Relaxed point defects in Nb3Ga2 (P4/mbm)

Each is one defect in a periodic cell, named by the atoms that it adds and removes. Nearby atoms may have rearranged, and its site needn't be the most stable one. Unless it was free, the lattice is the bulk crystal's, which may come from another functional.

One interstitial O atom (Ga8Nb12O), relaxed in r2SCAN with the lattice free:
21
Lattice="0 0 -7.0909 -6.9211 -0.0075 17.7273 0.0075 6.9564 -17.7273" pbc="T T T"
Ga -0.824 4.411 -15.953
Nb -2.334 5.678 -14.211
Ga -0.824 4.411 -12.469
Nb -2.238 5.718 -10.666
Ga -4.317 6.076 -8.897
Nb -1.201 2.273 -7.12
Nb -3.415 3.497 -5.355
Ga -4.317 6.076 -5.343
Nb -1.185 2.329 -3.575
Nb -5.593 4.63 -3.575
Ga -2.582 0.879 -1.806
Nb -3.415 3.497 -1.794
Nb -5.665 4.659 -0.029
Ga -2.582 0.879 1.747
Ga -5.996 2.666 1.794
Nb -4.652 1.198 3.516
Ga -5.996 2.666 5.238
Nb -4.66 1.205 7.062
Nb -6.891 0.037 12.211
O -6.752 0.622 14.153
Nb -6.891 0.037 16.094
